Relaxed structures from a DFT study of Al at the Σ19 (331)[1-10] symmetric tilt grain boundary in fcc Cu

They can include metastable forms and reference structures, such as a clean host or a free molecule. Learned potentials proposed many of the starting structures, and made any amorphous part.

A slab (Cu224), relaxed in r2SCAN with the first 40 atoms held:
224
Lattice="10.1135 0 0 5.0567 11.0209 0 0 0 35.09" pbc="T T F"
Cu 2.552 3.727 16.193
Cu 5.08 3.727 16.193
Cu 7.609 3.727 16.193
Cu 10.136 3.727 16.193
Cu 6.344 9.017 16.222
Cu 8.873 9.017 16.222
Cu 11.401 9.017 16.222
Cu 13.929 9.017 16.222
Cu 5.08 7.002 16.866
Cu 7.609 7.002 16.866
Cu 10.136 7.002 16.866
Cu 12.665 7.002 16.866
Cu 1.288 1.802 16.977
Cu 3.816 1.802 16.977
Cu 6.344 1.802 16.977
Cu 8.873 1.802 16.977
Cu 3.816 5.092 17.889
Cu 6.344 5.092 17.889
Cu 8.873 5.092 17.889
Cu 11.401 5.092 17.889
Cu 6.344 10.6 18.014
Cu 8.873 10.6 18.014
Cu 11.401 10.6 18.014
Cu 13.929 10.6 18.014
Cu 3.816 7.354 18.901
Cu 6.344 7.354 18.901
Cu 8.873 7.354 18.901
Cu 11.401 7.354 18.901
Cu 2.552 1.525 19.023
Cu 5.08 1.525 19.023
Cu 7.609 1.525 19.023
Cu 10.136 1.525 19.023
Cu 3.816 3.534 19.698
Cu 6.344 3.534 19.698
Cu 8.873 3.534 19.698
Cu 11.401 3.534 19.698
Cu 5.08 9.261 19.727
Cu 7.609 9.261 19.727
Cu 10.136 9.261 19.727
Cu 12.665 9.261 19.727
Cu 1.289 0.405 6.471
Cu 3.818 0.405 6.471
Cu 6.346 0.405 6.471
Cu 8.874 0.405 6.471
Cu 5.082 5.934 6.474
Cu 7.611 5.934 6.474
Cu 10.139 5.934 6.474
Cu 12.667 5.934 6.474
Cu 3.818 3.914 7.165
Cu 6.347 3.913 7.165
Cu 8.875 3.914 7.165
Cu 11.403 3.913 7.163
Cu 5.082 9.42 7.181
Cu 7.61 9.42 7.181
Cu 10.138 9.42 7.181
Cu 12.667 9.42 7.181
Cu 2.553 1.915 7.945
Cu 5.081 1.915 7.945
Cu 7.609 1.915 7.945
Cu 10.138 1.915 7.945
Cu 3.816 7.435 7.968
Cu 6.345 7.435 7.968
Cu 8.873 7.435 7.968
Cu 11.402 7.435 7.967
Cu 2.551 5.365 8.825
Cu 5.08 5.365 8.825
Cu 7.609 5.365 8.825
Cu 10.137 5.365 8.825
Cu 6.344 10.881 8.837
Cu 8.873 10.881 8.837
Cu 11.401 10.882 8.837
Cu 13.929 10.881 8.837
Cu 3.815 3.308 9.616
Cu 6.344 3.308 9.616
Cu 8.872 3.308 9.616
Cu 11.401 3.309 9.615
Cu 5.08 8.852 9.645
Cu 7.608 8.852 9.645
Cu 10.136 8.852 9.645
Cu 12.665 8.852 9.645
Cu 3.816 6.822 10.444
Cu 6.344 6.822 10.444
Cu 8.873 6.822 10.444
Cu 11.401 6.822 10.444
Cu 2.552 1.295 10.456
Cu 5.08 1.294 10.456
Cu 7.609 1.295 10.456
Cu 10.137 1.295 10.456
Cu 2.552 4.756 11.24
Cu 5.08 4.756 11.241
Cu 7.609 4.756 11.241
Cu 10.137 4.756 11.24
Cu 6.345 10.309 11.304
Cu 8.873 10.309 11.304
Cu 11.401 10.309 11.304
Cu 13.93 10.309 11.304
Cu 1.288 2.72 12.087
Cu 3.816 2.72 12.087
Cu 6.344 2.72 12.087
Cu 8.873 2.72 12.087
Cu 5.08 8.291 12.099
Cu 7.608 8.291 12.099
Cu 10.137 8.291 12.099
Cu 12.665 8.291 12.099
Cu 3.816 6.218 12.858
Cu 6.344 6.218 12.858
Cu 8.873 6.218 12.858
Cu 11.401 6.218 12.858
Cu 2.552 0.716 12.971
Cu 5.08 0.716 12.971
Cu 7.609 0.716 12.971
Cu 10.137 0.716 12.971
Cu 2.553 4.17 13.688
Cu 5.081 4.17 13.688
Cu 7.61 4.17 13.688
Cu 10.138 4.17 13.688
Cu 6.345 9.751 13.807
Cu 8.874 9.751 13.807
Cu 11.402 9.751 13.807
Cu 13.93 9.751 13.807
Cu 5.083 7.679 14.486
Cu 7.612 7.679 14.486
Cu 10.14 7.679 14.486
Cu 12.668 7.679 14.486
Cu 1.29 2.159 14.575
Cu 3.819 2.159 14.575
Cu 6.347 2.159 14.575
Cu 8.876 2.159 14.575
Cu 3.818 5.635 15.271
Cu 6.346 5.635 15.271
Cu 8.875 5.635 15.271
Cu 11.403 5.635 15.271
Cu 2.553 0.102 15.59
Cu 5.081 0.102 15.59
Cu 7.61 0.103 15.59
Cu 10.138 0.103 15.59
Cu 5.08 5.649 20.299
Cu 7.609 5.649 20.299
Cu 10.137 5.649 20.299
Cu 12.665 5.649 20.299
Cu 1.289 0.157 20.624
Cu 3.817 0.157 20.624
Cu 6.345 0.157 20.624
Cu 8.874 0.157 20.624
Cu 3.814 7.695 21.319
Cu 6.343 7.695 21.319
Cu 8.871 7.695 21.319
Cu 11.399 7.695 21.319
Cu 2.551 2.192 21.416
Cu 5.079 2.192 21.416
Cu 7.608 2.192 21.416
Cu 10.136 2.192 21.416
Cu 3.814 4.269 22.095
Cu 6.342 4.269 22.095
Cu 8.871 4.269 22.095
Cu 11.399 4.269 22.095
Cu 5.078 9.71 22.215
Cu 7.607 9.71 22.215
Cu 10.135 9.71 22.215
Cu 12.664 9.71 22.215
Cu 5.078 6.257 22.92
Cu 7.607 6.257 22.92
Cu 10.135 6.257 22.92
Cu 12.663 6.257 22.92
Cu 1.286 0.733 23.041
Cu 3.815 0.733 23.041
Cu 6.343 0.733 23.041
Cu 8.871 0.733 23.041
Cu 2.552 2.803 23.804
Cu 5.08 2.803 23.804
Cu 7.609 2.803 23.804
Cu 10.137 2.803 23.804
Cu 3.816 8.259 23.815
Cu 6.344 8.259 23.815
Cu 8.872 8.259 23.815
Cu 11.401 8.259 23.815
Cu 3.815 4.83 24.587
Cu 6.343 4.83 24.587
Cu 8.872 4.83 24.587
Cu 11.4 4.83 24.587
Cu 5.079 10.301 24.665
Cu 7.608 10.301 24.665
Cu 10.136 10.301 24.665
Cu 12.664 10.301 24.665
Cu 5.08 6.823 25.436
Cu 7.608 6.823 25.436
Cu 10.137 6.823 25.436
Cu 12.665 6.823 25.436
Cu 1.288 1.327 25.458
Cu 3.816 1.327 25.458
Cu 6.345 1.327 25.458
Cu 8.873 1.327 25.458
Cu 2.551 3.382 26.229
Cu 5.08 3.383 26.229
Cu 7.608 3.383 26.229
Cu 10.136 3.382 26.229
Cu 6.344 8.855 26.263
Cu 8.873 8.855 26.263
Cu 11.401 8.855 26.263
Cu 13.929 8.855 26.263
Cu 3.816 5.426 27.104
Cu 6.344 5.426 27.104
Cu 8.873 5.426 27.104
Cu 11.401 5.426 27.104
Cu 5.081 10.936 27.141
Cu 7.609 10.936 27.141
Cu 10.138 10.936 27.141
Cu 12.666 10.936 27.141
Cu 1.288 1.922 27.895
Cu 3.816 1.922 27.895
Cu 6.345 1.922 27.895
Cu 8.873 1.922 27.895
Cu 5.081 7.401 27.911
Cu 7.609 7.401 27.911
Cu 10.137 7.401 27.911
Cu 12.666 7.401 27.911
Cu 2.552 3.931 28.594
Cu 5.081 3.931 28.594
Cu 7.609 3.931 28.594
Cu 10.138 3.931 28.594
Cu 6.346 9.416 28.614
Cu 8.875 9.417 28.614
Cu 11.403 9.416 28.614
Cu 13.931 9.416 28.614
